Relaxed structures from a DFT study of these cases:
- (dimethylamino)dimethyl(3,3,3-trifluoropropyl)silane adsorbed on methylated amorphous SiO2 (a model of SiOCH), with 2.8 Si-CH3 and 1.4 OH per nm²
- the reaction O-H* + SiMe2(C2H4CF3)(NMe2) → O-SiMe2(C2H4CF3)* + HNMe2 (SiMe2(C2H4CF3)(NMe2) = (dimethylamino)dimethyl(3,3,3-trifluoropropyl)silane) on methylated amorphous SiO2 (a model of SiOCH), with 2.8 Si-CH3 and 1.4 OH per nm²

They can include metastable forms and reference structures, such as a clean host or a free molecule. Learned potentials proposed many of the starting structures, and made any amorphous part.

A slab (C11F3H36NO56Si30), relaxed in r2SCAN+rVV10 with the first 34 atoms held:
137
Lattice="12.0481 0 0 -0.1842 12.0409 0 0 0 32.5" pbc="T T F"
H 6.495 8.504 6
H 1.397 2.37 6.221
H 5.891 4.253 6.189
H 11.44 11.547 6.236
O 0.269 11.59 6.618
O 0.771 2.226 6.933
O 8.161 3.645 7.092
H 10.634 4.226 7.212
Si 6.606 3.958 7.436
Si 6.571 8.685 7.449
Si 0.771 0.764 7.654
O 7.192 10.182 7.744
H 2.94 4.14 7.884
Si 9.444 3.98 8.027
O 5.941 2.668 8.148
O 7.549 7.546 8.092
O 5.076 8.57 8.086
O 2.237 0.405 8.21
O 6.488 5.182 8.481
O 9.145 0.083 8.704
O 11.695 0.874 8.784
O 9.067 5.368 8.81
O 3.884 10.753 8.875
O 9.703 2.679 8.951
Si 7.654 6.183 8.968
Si 7.948 10.878 9
Si 3.326 0.06 9.346
Si 10.2 1.178 9.301
Si 4.285 9.267 9.312
O 8.806 9.659 9.647
O 2.968 8.441 9.835
O 6.863 11.426 10.101
O 5.329 9.28 10.562
O 2.308 11.819 10.685
Si 3.018 4.299 9.329
O 3.015 5.894 9.467
O 4.472 1.164 9.661
Si 5.367 2.514 9.671
O 4.386 3.747 9.989
O 1.805 3.599 10.148
O 7.309 6.459 10.518
Si 2.85 7.023 10.578
O 6.528 2.622 10.819
O 10.323 1.088 10.901
Si 9.201 9.481 11.212
O 1.406 6.793 11.284
O 11.722 3.271 11.52
O 10.68 10.025 11.481
O 4.133 7.034 11.585
Si 1.293 3.316 11.66
O 9.019 7.967 11.719
Si 7.093 11.468 11.715
O 9.033 3.164 11.847
Si 10.46 2.346 11.91
Si 4.968 8.402 11.919
Si 7.58 2.411 12.04
Si 7.676 7.09 11.954
Si 1.999 0.296 12.13
O 7.936 0.845 12.066
O 8.173 10.348 12.096
O 1.956 1.929 12.209
O 0.311 11.829 12.33
O 6.408 7.961 12.517
O 1.68 4.574 12.64
Si 1.157 6.121 12.746
O 5.861 11.265 12.742
Si 11.426 10.608 12.788
O 3.978 9.25 12.872
O 8.011 5.969 13.044
O 0.265 9.356 13.3
O 2.728 11.617 13.262
O 10.749 1.839 13.397
O 11.696 6.133 13.351
O 7.102 2.756 13.552
O 1.931 7.172 13.735
H 9.218 3.875 13.762
O 10.394 11.243 13.882
Si 3.352 10.285 13.956
Si 1.137 8.476 14.343
Si 5.963 11.246 14.408
Si 10.359 0.72 14.497
O 9.184 4.282 14.638
Si 8.507 5.769 14.583
H 7.06 9.103 14.682
H 8.268 10.383 14.733
O 6.253 0.72 14.931
O 8.806 1.006 14.861
Si 7.406 1.856 14.92
Si 11.309 6.469 14.934
O 2.263 9.5 14.884
O 9.72 6.801 14.977
C 7.261 10.113 15.044
O 4.524 10.727 14.951
H 6.233 5.467 15.437
O 0.072 7.842 15.389
O 11.344 0.961 15.731
F 3.656 2.439 15.736
H 11.49 4.139 15.7
C 7.105 6.048 15.737
H 6.827 7.104 15.716
C 11.866 5.104 16.039
H 0.911 5.074 16.055
H 7.211 10.105 16.136
H 11.412 0.348 16.53
H 1.876 0.773 16.522
C 7.257 2.764 16.508
H 6.36 3.382 16.536
H 8.127 3.377 16.726
H 7.358 5.791 16.766
H 1.33 2.397 16.863
H 11.87 9.803 16.91
C 3.408 2.117 17.018
H 11.525 5.27 17.063
H 9.645 10.528 17.128
C 2.005 1.611 17.21
H 7.149 2.008 17.29
F 4.335 1.21 17.39
H 1.162 10.706 17.622
H 10.825 2.517 17.786
F 3.65 3.233 17.752
C 0.132 10.384 17.781
N 11.295 11.539 17.946
C 9.896 11.112 18.019
H 9.236 11.981 18.048
C 1.723 1.21 18.658
H 0.108 9.712 18.65
C 10.871 2.221 18.836
H 9.694 10.484 18.898
H 2.389 0.393 18.953
Si 11.997 0.756 19.069
H 9.853 2.022 19.176
H 1.975 2.047 19.321
H 11.244 3.071 19.415
C 11.933 0.146 20.835
H 0.343 11.317 20.986
H 10.732 11.904 21.12
H 0.214 0.922 21.53

A slab (C11F3H36NO56Si30), relaxed in r2SCAN+rVV10 with the first 34 atoms held:
137
Lattice="12.0481 0 0 -0.1842 12.0409 0 0 0 32.5" pbc="T T F"
H 6.495 8.504 6
H 1.397 2.37 6.221
H 5.891 4.253 6.189
H 11.44 11.547 6.236
O 0.269 11.59 6.618
O 0.771 2.226 6.933
O 8.161 3.645 7.092
H 10.634 4.226 7.212
Si 6.606 3.958 7.436
Si 6.571 8.685 7.449
Si 0.771 0.764 7.654
O 7.192 10.182 7.744
H 2.94 4.14 7.884
Si 9.444 3.98 8.027
O 5.941 2.668 8.148
O 7.549 7.546 8.092
O 5.076 8.57 8.086
O 2.237 0.405 8.21
O 6.488 5.182 8.481
O 9.145 0.083 8.704
O 11.695 0.874 8.784
O 9.067 5.368 8.81
O 3.884 10.753 8.875
O 9.703 2.679 8.951
Si 7.654 6.183 8.968
Si 7.948 10.878 9
Si 3.326 0.06 9.346
Si 10.2 1.178 9.301
Si 4.285 9.267 9.312
O 8.806 9.659 9.647
O 2.968 8.441 9.835
O 6.863 11.426 10.101
O 5.329 9.28 10.562
O 2.308 11.819 10.685
Si 3.018 4.299 9.33
O 3.015 5.894 9.469
O 4.472 1.164 9.661
Si 5.367 2.514 9.671
O 4.386 3.747 9.989
O 1.804 3.6 10.149
O 7.307 6.462 10.517
Si 2.851 7.024 10.58
O 6.528 2.622 10.819
O 10.323 1.087 10.901
Si 9.202 9.482 11.212
O 1.406 6.795 11.286
O 11.722 3.269 11.521
O 10.681 10.026 11.48
O 4.134 7.034 11.586
Si 1.293 3.317 11.661
O 9.021 7.968 11.718
Si 7.093 11.467 11.715
O 9.033 3.164 11.847
Si 10.46 2.345 11.911
Si 4.97 8.402 11.919
Si 7.58 2.412 12.04
Si 7.678 7.09 11.952
Si 2 0.296 12.131
O 7.935 0.846 12.066
O 8.174 10.349 12.096
O 1.958 1.93 12.21
O 0.311 11.831 12.33
O 6.41 7.961 12.517
O 1.677 4.575 12.642
Si 1.155 6.122 12.747
O 5.862 11.265 12.743
Si 11.428 10.609 12.787
O 3.979 9.25 12.874
O 8.015 5.966 13.037
O 0.267 9.357 13.296
O 2.729 11.617 13.262
O 10.748 1.837 13.397
O 11.694 6.136 13.351
O 7.102 2.757 13.552
O 1.929 7.171 13.739
H 9.219 3.874 13.761
O 10.394 11.241 13.881
Si 3.353 10.285 13.957
Si 1.136 8.477 14.344
Si 5.964 11.246 14.409
Si 10.357 0.717 14.497
O 9.188 4.284 14.635
Si 8.506 5.77 14.578
H 7.067 9.105 14.678
H 8.27 10.388 14.738
O 6.253 0.72 14.932
O 8.805 1.003 14.861
Si 7.406 1.856 14.92
Si 11.305 6.473 14.934
O 2.262 9.501 14.885
O 9.715 6.804 14.977
C 7.263 10.113 15.045
O 4.525 10.727 14.952
H 6.229 5.452 15.406
O 0.067 7.847 15.388
F 3.629 2.43 15.628
O 11.342 0.958 15.731
H 11.496 4.143 15.69
C 7.091 6.045 15.716
H 6.802 7.097 15.681
C 11.861 5.109 16.039
H 0.906 5.087 16.07
H 7.212 10.099 16.137
H 11.423 0.347 16.53
H 1.88 0.773 16.488
C 7.262 2.765 16.507
H 6.356 3.369 16.546
H 8.125 3.392 16.713
H 1.311 2.399 16.779
H 7.331 5.799 16.751
C 3.394 2.158 16.924
H -0.107 9.816 16.935
C 2.001 1.637 17.146
H 11.505 5.265 17.06
H 9.697 10.496 17.176
F 4.338 1.282 17.327
H 7.176 2.009 17.292
F 3.621 3.307 17.61
H 1.218 10.752 17.633
H 10.791 2.509 17.769
C 0.195 10.413 17.798
N 11.338 11.554 17.953
C 9.948 11.103 18.052
H 9.272 11.959 18.07
C 1.741 1.28 18.609
H 0.186 9.752 18.676
C 10.871 2.236 18.823
H 2.429 0.49 18.926
H 9.767 10.491 18.946
Si 12.031 0.795 19.053
H 9.867 2.027 19.197
H 1.978 2.146 19.24
H 11.247 3.103 19.373
C 12.011 0.206 20.827
H 0.45 11.398 20.977
H 10.824 11.939 21.133
H 0.281 1 21.507

A slab (C11F3H36NO56Si30), relaxed in r2SCAN+rVV10 with the first 34 atoms held:
137
Lattice="12.0481 0 0 -0.1842 12.0409 0 0 0 32.5" pbc="T T F"
H 6.495 8.504 6
H 1.397 2.37 6.221
H 5.891 4.253 6.189
H 11.44 11.547 6.236
O 0.269 11.59 6.618
O 0.771 2.226 6.933
O 8.161 3.645 7.092
H 10.634 4.226 7.212
Si 6.606 3.958 7.436
Si 6.571 8.685 7.449
Si 0.771 0.764 7.654
O 7.192 10.182 7.744
H 2.94 4.14 7.884
Si 9.444 3.98 8.027
O 5.941 2.668 8.148
O 7.549 7.546 8.092
O 5.076 8.57 8.086
O 2.237 0.405 8.21
O 6.488 5.182 8.481
O 9.145 0.083 8.704
O 11.695 0.874 8.784
O 9.067 5.368 8.81
O 3.884 10.753 8.875
O 9.703 2.679 8.951
Si 7.654 6.183 8.968
Si 7.948 10.878 9
Si 3.326 0.06 9.346
Si 10.2 1.178 9.301
Si 4.285 9.267 9.312
O 8.806 9.659 9.647
O 2.968 8.441 9.835
O 6.863 11.426 10.101
O 5.329 9.28 10.562
O 2.308 11.819 10.685
Si 3.013 4.3 9.333
O 3.008 5.894 9.48
O 4.475 1.164 9.663
Si 5.369 2.515 9.673
O 4.382 3.744 9.99
O 1.798 3.606 10.155
O 7.293 6.472 10.51
Si 2.848 7.028 10.589
O 6.534 2.634 10.821
O 10.323 1.079 10.902
Si 9.208 9.473 11.207
O 1.412 6.801 11.31
O 10.699 9.996 11.448
O 11.722 3.253 11.548
O 4.134 7.04 11.592
Si 1.292 3.317 11.669
O 9.013 7.962 11.72
Si 7.1 11.463 11.715
Si 10.472 2.313 11.939
O 9.049 3.144 11.888
Si 7.662 7.095 11.947
Si 4.966 8.41 11.922
Si 7.58 2.409 12.047
Si 2.004 0.299 12.129
O 7.934 0.845 12.056
O 8.194 10.355 12.093
O 1.965 1.932 12.212
O 0.314 11.831 12.304
O 6.407 7.978 12.52
O 1.669 4.574 12.655
Si 11.461 10.58 12.744
Si 1.151 6.125 12.769
O 5.879 11.262 12.755
O 3.976 9.261 12.872
O 7.967 5.95 13.018
O 0.338 9.346 13.223
O 2.73 11.627 13.265
O 10.784 1.775 13.417
O 11.685 6.144 13.36
O 7.09 2.743 13.559
H 9.232 3.911 13.691
O 1.929 7.154 13.777
O 10.422 11.184 13.844
Si 3.351 10.291 13.961
Si 1.142 8.489 14.34
Si 5.976 11.238 14.422
Si 10.342 0.629 14.478
Si 8.49 5.767 14.55
H 2.897 3.275 14.615
O 9.218 4.303 14.575
H 7.024 9.08 14.734
H 8.267 10.323 14.723
O 8.797 0.957 14.801
H 3.697 1.739 14.942
Si 7.422 1.837 14.917
H 4.635 3.226 14.894
Si 11.255 6.54 14.92
O 9.662 6.853 14.914
O 2.269 9.504 14.888
O 6.258 0.713 14.959
O 4.525 10.737 14.953
C 7.26 10.093 15.062
C 3.681 2.797 15.21
H 6.262 5.315 15.436
O 0.021 7.911 15.352
C 7.087 5.972 15.717
H 6.725 7.002 15.676
O 11.252 0.675 15.807
H 11.33 4.26 15.825
H 0.79 5.146 16.137
C 11.75 5.225 16.104
H 7.242 10.114 16.154
H 11.045 1.318 16.492
C 7.41 2.726 16.518
H 0.927 2.769 16.519
H 8.254 3.4 16.63
H 6.475 3.255 16.699
H 2.942 5.49 16.666
H 7.368 5.757 16.749
H 4.14 0.428 16.977
Si 3.338 3.074 17.02
H 11.406 5.474 17.111
H 1.619 1.349 17.265
H 7.486 1.951 17.287
C 1.584 2.442 17.328
C 3.472 4.898 17.417
H 4.516 5.222 17.392
H 5.615 0.476 17.933
C 4.56 0.781 17.919
N 4.437 2.22 18.039
F 10.798 2.559 18.018
H 3.066 5.165 18.396
H 4.054 0.254 18.741
C 1.016 2.868 18.676
H 0.882 3.951 18.73
C 11.726 2.26 18.983
F 11.763 0.919 19.052
H 6.109 2.504 19.283
C 5.034 2.73 19.252
H 4.921 3.811 19.321
H 1.677 2.581 19.5
F 11.213 2.708 20.142
H 4.587 2.284 20.154

A slab (C11F3H36NO56Si30), relaxed in r2SCAN+rVV10 with the first 34 atoms held:
137
Lattice="12.0481 0 0 -0.1842 12.0409 0 0 0 32.5" pbc="T T F"
H 6.495 8.504 6
H 1.397 2.37 6.221
H 5.891 4.253 6.189
H 11.44 11.547 6.236
O 0.269 11.59 6.618
O 0.771 2.226 6.933
O 8.161 3.645 7.092
H 10.634 4.226 7.212
Si 6.606 3.958 7.436
Si 6.571 8.685 7.449
Si 0.771 0.764 7.654
O 7.192 10.182 7.744
H 2.94 4.14 7.884
Si 9.444 3.98 8.027
O 5.941 2.668 8.148
O 7.549 7.546 8.092
O 5.076 8.57 8.086
O 2.237 0.405 8.21
O 6.488 5.182 8.481
O 9.145 0.083 8.704
O 11.695 0.874 8.784
O 9.067 5.368 8.81
O 3.884 10.753 8.875
O 9.703 2.679 8.951
Si 7.654 6.183 8.968
Si 7.948 10.878 9
Si 3.326 0.06 9.346
Si 10.2 1.178 9.301
Si 4.285 9.267 9.312
O 8.806 9.659 9.647
O 2.968 8.441 9.835
O 6.863 11.426 10.101
O 5.329 9.28 10.562
O 2.308 11.819 10.685
Si 3.015 4.299 9.33
O 3.014 5.895 9.465
O 4.474 1.163 9.661
Si 5.366 2.514 9.671
O 4.382 3.744 9.99
O 1.797 3.608 10.15
O 7.309 6.465 10.517
Si 2.852 7.023 10.579
O 6.533 2.621 10.815
O 10.327 1.09 10.905
Si 9.207 9.48 11.209
O 1.411 6.792 11.291
O 11.725 3.267 11.545
O 10.684 10.037 11.465
O 4.141 7.028 11.578
Si 1.298 3.32 11.667
O 9.025 7.967 11.72
Si 7.097 11.463 11.713
Si 10.466 2.338 11.928
O 9.036 3.155 11.872
Si 4.972 8.397 11.915
Si 7.577 2.407 12.042
Si 7.679 7.092 11.952
Si 2.012 0.298 12.135
O 7.938 0.842 12.067
O 8.179 10.347 12.094
O 1.966 1.931 12.2
O 0.325 11.829 12.352
O 6.412 7.965 12.517
O 1.685 4.577 12.646
O 5.868 11.26 12.743
Si 1.16 6.123 12.755
Si 11.432 10.603 12.779
O 3.976 9.242 12.863
O 8.004 5.963 13.036
O 0.257 9.34 13.277
O 2.76 11.627 13.254
O 10.758 1.822 13.419
O 11.697 6.135 13.355
O 7.077 2.746 13.548
O 1.932 7.173 13.745
H 9.203 3.885 13.75
Si 3.358 10.281 13.945
O 10.382 11.229 13.865
Si 1.131 8.481 14.339
Si 5.977 11.231 14.406
Si 10.331 0.684 14.491
O 9.168 4.28 14.632
Si 8.499 5.774 14.578
H 7.066 9.097 14.74
H 8.287 10.359 14.676
O 6.236 0.708 14.939
O 8.794 1.017 14.86
Si 7.382 1.854 14.919
Si 11.298 6.49 14.933
O 2.249 9.52 14.86
O 4.542 10.694 14.942
O 9.706 6.812 14.958
C 7.293 10.12 15.043
F 2.414 2.102 15.167
H 6.236 5.437 15.447
O 0.061 7.86 15.384
H 11.427 4.18 15.725
C 7.095 6.048 15.729
H 6.79 7.096 15.681
O 11.295 0.734 15.789
H 0.877 5.064 16.06
C 11.835 5.135 16.052
H 7.302 10.163 16.135
H 11.556 1.58 16.161
H 1.476 12.006 16.349
H 3.418 0.05 16.414
C 2.429 1.898 16.498
C 7.213 2.762 16.503
H 6.272 3.312 16.543
H 8.037 3.439 16.702
H 3.604 7.903 16.703
H 7.355 5.827 16.765
C 2.501 0.445 16.856
F 1.292 2.486 16.981
F 3.456 2.617 16.995
H 11.509 5.317 17.078
H 0.233 9.947 17.159
H 7.18 2.006 17.292
H 5.214 9.582 17.32
H 1.994 7.914 17.428
C 3.048 8.11 17.627
N 3.247 9.485 18.032
C 4.646 9.798 18.232
C 0.346 9.887 18.243
C 2.465 0.199 18.363
H 3.393 7.39 18.386
H 0.113 8.862 18.539
H 4.777 10.859 18.457
H 11.635 10.536 18.688
H 3.367 0.604 18.832
H 1.625 0.743 18.81
Si 2.035 10.428 18.82
H 5.098 9.221 19.054
C 2.129 10.323 20.69
H 1.955 9.302 21.036
H 3.112 10.631 21.055
H 1.385 10.966 21.168

A slab (C11F3H36NO56Si30), relaxed in r2SCAN+rVV10 with the first 34 atoms held:
137
Lattice="12.0481 0 0 -0.1842 12.0409 0 0 0 32.5" pbc="T T F"
H 6.495 8.504 6
H 1.397 2.37 6.221
H 5.891 4.253 6.189
H 11.44 11.547 6.236
O 0.269 11.59 6.618
O 0.771 2.226 6.933
O 8.161 3.645 7.092
H 10.634 4.226 7.212
Si 6.606 3.958 7.436
Si 6.571 8.685 7.449
Si 0.771 0.764 7.654
O 7.192 10.182 7.744
H 2.94 4.14 7.884
Si 9.444 3.98 8.027
O 5.941 2.668 8.148
O 7.549 7.546 8.092
O 5.076 8.57 8.086
O 2.237 0.405 8.21
O 6.488 5.182 8.481
O 9.145 0.083 8.704
O 11.695 0.874 8.784
O 9.067 5.368 8.81
O 3.884 10.753 8.875
O 9.703 2.679 8.951
Si 7.654 6.183 8.968
Si 7.948 10.878 9
Si 3.326 0.06 9.346
Si 10.2 1.178 9.301
Si 4.285 9.267 9.312
O 8.806 9.659 9.647
O 2.968 8.441 9.835
O 6.863 11.426 10.101
O 5.329 9.28 10.562
O 2.308 11.819 10.685
Si 3.012 4.301 9.33
O 3.012 5.896 9.467
O 4.474 1.164 9.664
Si 5.365 2.517 9.669
O 4.378 3.744 9.99
O 1.796 3.608 10.151
O 7.308 6.468 10.515
Si 2.853 7.024 10.583
O 6.539 2.641 10.802
O 10.331 1.089 10.904
Si 9.205 9.489 11.213
O 1.417 6.785 11.303
O 10.683 10.039 11.483
O 11.735 3.258 11.563
O 4.142 7.032 11.582
Si 1.307 3.316 11.67
O 9.026 7.975 11.716
Si 7.092 11.472 11.716
Si 10.473 2.327 11.937
O 9.048 3.155 11.878
Si 7.683 7.097 11.948
Si 4.977 8.4 11.919
O 7.93 0.856 12.046
Si 7.578 2.421 12.03
Si 2.011 0.292 12.131
O 8.18 10.36 12.098
O 1.979 1.926 12.201
O 0.324 11.829 12.354
O 6.418 7.969 12.517
O 1.709 4.567 12.654
Si 1.177 6.115 12.77
Si 11.436 10.603 12.795
O 5.867 11.277 12.753
O 3.99 9.241 12.88
O 8.015 5.966 13.025
O 2.754 11.609 13.245
O 0.267 9.344 13.296
O 10.765 1.801 13.426
O 11.723 6.105 13.386
O 7.059 2.773 13.526
H 9.218 3.9 13.71
O 1.948 7.175 13.749
O 10.414 11.238 13.899
Si 3.361 10.278 13.957
Si 1.139 8.475 14.355
Si 5.955 11.272 14.422
Si 10.282 0.692 14.506
O 9.187 4.281 14.598
Si 8.519 5.774 14.564
H 8.262 10.385 14.731
O 8.725 0.982 14.781
H 2.917 2.075 14.845
H 7.02 9.142 14.773
O 6.179 0.765 14.924
Si 7.36 1.877 14.896
O 2.26 9.511 14.881
Si 11.313 6.471 14.961
O 9.724 6.811 14.952
O 4.522 10.729 14.958
H 1.218 2.437 15.126
C 7.258 10.162 15.079
H 1.872 0.79 15.368
H 6.255 5.442 15.4
O 0.08 7.842 15.399
C 2.069 1.861 15.5
H 4.01 3.96 15.697
C 7.11 6.043 15.709
H 6.811 7.093 15.677
O 11.025 0.896 15.925
H 11.985 0.894 15.949
H 11.322 4.184 15.856
H 0.836 4.981 16.121
C 11.801 5.128 16.117
H 3.316 5.521 16.151
H 7.242 10.206 16.171
C 7.282 2.778 16.489
C 3.751 4.593 16.549
H 6.365 3.361 16.58
H 8.138 3.426 16.647
H 7.356 5.8 16.743
H 4.67 1.138 16.93
H 4.683 4.872 17.062
H 11.51 5.391 17.137
H 7.272 2.015 17.27
Si 2.475 2.238 17.286
N 2.831 3.92 17.44
H 3.546 0.08 17.744
C 3.921 1.111 17.727
H 0.171 2.456 18.205
H 0.735 0.788 18.26
H 2.106 5.691 18.306
C 1.041 1.827 18.407
F 6.526 0.173 18.613
C 2.52 4.719 18.606
H 5.114 2.399 19.008
C 4.572 1.451 19.063
H 1.78 4.223 19.233
H 3.41 4.919 19.221
C 5.554 0.409 19.525
H 1.295 1.932 19.464
F 4.775 11.264 19.767
H 3.839 1.547 19.869
F 6.173 0.778 20.666

A slab (C11F3H36NO56Si30), relaxed in r2SCAN+rVV10 with the first 34 atoms held:
137
Lattice="12.0481 0 0 -0.1842 12.0409 0 0 0 32.5" pbc="T T F"
H 6.495 8.504 6
H 1.397 2.37 6.221
H 5.891 4.253 6.189
H 11.44 11.547 6.236
O 0.269 11.59 6.618
O 0.771 2.226 6.933
O 8.161 3.645 7.092
H 10.634 4.226 7.212
Si 6.606 3.958 7.436
Si 6.571 8.685 7.449
Si 0.771 0.764 7.654
O 7.192 10.182 7.744
H 2.94 4.14 7.884
Si 9.444 3.98 8.027
O 5.941 2.668 8.148
O 7.549 7.546 8.092
O 5.076 8.57 8.086
O 2.237 0.405 8.21
O 6.488 5.182 8.481
O 9.145 0.083 8.704
O 11.695 0.874 8.784
O 9.067 5.368 8.81
O 3.884 10.753 8.875
O 9.703 2.679 8.951
Si 7.654 6.183 8.968
Si 7.948 10.878 9
Si 3.326 0.06 9.346
Si 10.2 1.178 9.301
Si 4.285 9.267 9.312
O 8.806 9.659 9.647
O 2.968 8.441 9.835
O 6.863 11.426 10.101
O 5.329 9.28 10.562
O 2.308 11.819 10.685
Si 3.014 4.297 9.33
O 3.012 5.892 9.467
O 4.473 1.163 9.662
Si 5.367 2.515 9.67
O 4.382 3.744 9.99
O 1.799 3.597 10.149
O 7.31 6.464 10.517
Si 2.849 7.022 10.578
O 6.537 2.629 10.808
O 10.325 1.085 10.904
Si 9.201 9.485 11.214
O 1.406 6.789 11.285
O 11.727 3.256 11.546
O 10.675 10.041 11.486
O 4.136 7.03 11.58
Si 1.298 3.313 11.665
O 9.023 7.971 11.72
Si 7.089 11.468 11.715
Si 10.467 2.328 11.933
O 9.041 3.152 11.875
Si 4.973 8.397 11.915
Si 7.576 2.413 12.038
Si 7.68 7.092 11.953
Si 2.008 0.295 12.132
O 7.929 0.847 12.061
O 8.172 10.351 12.098
O 1.968 1.929 12.214
O 0.32 11.831 12.345
O 6.412 7.963 12.517
O 1.688 4.573 12.641
Si 1.157 6.118 12.749
O 5.86 11.268 12.746
Si 11.43 10.61 12.794
O 3.982 9.244 12.866
O 8.01 5.967 13.037
O 0.259 9.348 13.293
O 2.745 11.619 13.254
O 10.761 1.81 13.421
O 11.7 6.122 13.361
O 7.065 2.761 13.537
H 9.208 3.885 13.74
O 1.932 7.169 13.733
Si 3.356 10.28 13.945
O 10.413 11.248 13.902
Si 1.133 8.472 14.341
Si 5.958 11.256 14.413
Si 10.305 0.706 14.518
O 9.166 4.273 14.624
Si 8.505 5.769 14.579
H 8.267 10.378 14.69
O 8.752 1.001 14.826
H 7.039 9.121 14.756
O 6.203 0.738 14.929
Si 7.364 1.868 14.91
Si 11.307 6.468 14.943
O 2.262 9.498 14.864
O 9.718 6.799 14.969
O 4.524 10.713 14.951
C 7.271 10.145 15.056
H 6.224 5.483 15.427
O 0.073 7.842 15.39
C 7.103 6.054 15.729
H 6.836 7.113 15.712
H 11.357 4.172 15.828
H 0.003 0.844 15.948
O 11.092 0.908 15.909
H 0.879 4.977 15.988
H 3.625 7.091 16.038
C 11.846 5.116 16.066
H 7.279 10.19 16.148
F 1.931 0.732 16.289
C 7.227 2.774 16.497
H 6.324 3.383 16.533
H 8.093 3.396 16.705
H 5.171 8.834 16.732
H 7.353 5.794 16.758
H 2.874 10.575 17.003
H 11.623 5.372 17.105
C 3.4 6.883 17.092
H 2.364 6.55 17.15
H 7.143 2.017 17.28
H 4.046 6.046 17.404
H 1.164 10.548 17.389
C 2.264 0.379 17.576
C 2.134 10.931 17.72
F 3.437 0.978 17.835
C 4.946 8.59 17.777
N 3.602 8.066 17.898
H 0.484 8.017 17.976
H 5.708 7.876 18.127
F 1.339 0.958 18.366
H 5.06 9.509 18.358
C 0.898 7.812 18.966
H 0.922 6.728 19.102
C 2.472 10.452 19.128
Si 2.588 8.567 19.2
H 3.418 10.895 19.455
H 0.207 8.215 19.711
H 1.715 10.787 19.843
C 3.265 8.113 20.885
H 3.303 7.028 21.014
H 4.279 8.498 21.021
H 2.648 8.523 21.689

A slab (C9F3H29O56Si30), relaxed in r2SCAN+rVV10 with the first 34 atoms held:
127
Lattice="12.0481 0 0 -0.1842 12.0409 0 0 0 32.5" pbc="T T F"
H 6.495 8.504 6
H 1.397 2.37 6.221
H 5.891 4.253 6.189
H 11.44 11.547 6.236
O 0.269 11.59 6.618
O 0.771 2.226 6.933
O 8.161 3.645 7.092
H 10.634 4.226 7.212
Si 6.606 3.958 7.436
Si 6.571 8.685 7.449
Si 0.771 0.764 7.654
O 7.192 10.182 7.744
H 2.94 4.14 7.884
Si 9.444 3.98 8.027
O 5.941 2.668 8.148
O 7.549 7.546 8.092
O 5.076 8.57 8.086
O 2.237 0.405 8.21
O 6.488 5.182 8.481
O 9.145 0.083 8.704
O 11.695 0.874 8.784
O 9.067 5.368 8.81
O 3.884 10.753 8.875
O 9.703 2.679 8.951
Si 7.654 6.183 8.968
Si 7.948 10.878 9
Si 3.326 0.06 9.346
Si 10.2 1.178 9.301
Si 4.285 9.267 9.312
O 8.806 9.659 9.647
O 2.968 8.441 9.835
O 6.863 11.426 10.101
O 5.329 9.28 10.562
O 2.308 11.819 10.685
Si 3.017 4.3 9.331
O 3.01 5.895 9.47
O 4.472 1.165 9.663
Si 5.367 2.516 9.671
O 4.385 3.748 9.988
O 1.805 3.6 10.153
O 7.303 6.466 10.514
Si 2.849 7.024 10.584
O 6.534 2.63 10.815
O 10.327 1.087 10.902
Si 9.2 9.481 11.213
O 1.412 6.788 11.301
O 11.726 3.266 11.536
O 10.679 10.026 11.481
O 4.136 7.034 11.585
Si 1.297 3.317 11.666
O 9.018 7.968 11.719
Si 7.093 11.47 11.716
Si 10.467 2.336 11.922
O 9.041 3.158 11.867
Si 7.673 7.092 11.95
Si 4.972 8.401 11.918
Si 7.579 2.413 12.04
Si 2.002 0.295 12.129
O 7.939 0.849 12.052
O 8.174 10.352 12.097
O 1.958 1.928 12.216
O 0.313 11.83 12.33
O 6.411 7.968 12.518
O 1.682 4.567 12.655
Si 1.161 6.117 12.765
Si 11.438 10.6 12.785
O 5.866 11.28 12.751
O 3.983 9.252 12.869
O 7.997 5.96 13.028
O 0.286 9.352 13.281
O 2.73 11.617 13.262
O 10.768 1.815 13.407
O 11.7 6.126 13.367
O 7.086 2.752 13.547
H 9.214 3.9 13.727
O 1.934 7.168 13.752
O 10.418 11.232 13.893
Si 3.357 10.281 13.953
Si 1.137 8.476 14.349
Si 5.963 11.258 14.419
Si 10.329 0.697 14.492
O 9.188 4.291 14.61
Si 8.497 5.774 14.569
F 3.974 2.776 14.658
H 7.026 9.107 14.729
H 8.262 10.359 14.71
O 8.777 0.98 14.811
Si 7.395 1.859 14.916
Si 11.287 6.492 14.939
O 9.697 6.824 14.946
O 2.268 9.499 14.879
O 6.235 0.731 14.955
H 1.471 2.243 15.047
O 4.52 10.735 14.951
C 7.258 10.122 15.054
H 6.227 5.444 15.424
O 0.053 7.863 15.383
H 2.484 0.904 15.578
C 7.092 6.039 15.721
H 6.799 7.09 15.693
O 11.218 0.913 15.795
C 3.337 2.792 15.843
H 11.41 4.181 15.76
C 2.126 1.9 15.852
F 3.028 4.087 16.099
H 0.838 5.099 16.135
C 11.796 5.146 16.086
H 7.242 10.145 16.147
C 7.349 2.768 16.507
H 6.507 3.454 16.569
H 1.051 10.748 16.643
H 8.272 3.311 16.691
F 4.237 2.425 16.783
H 7.349 5.794 16.752
H 11.428 5.345 17.095
Si 11.983 0.729 17.237
C 1.4 1.899 17.196
H 7.215 2.019 17.292
H 11.517 10.314 17.284
H 1.054 2.911 17.426
C 0.307 11.007 17.399
H 2.095 1.618 17.994
H 0.759 10.823 18.376
H 10.451 2.234 18.457
H 9.93 0.553 18.6
C 10.804 1.209 18.592
H 11.277 1.144 19.575
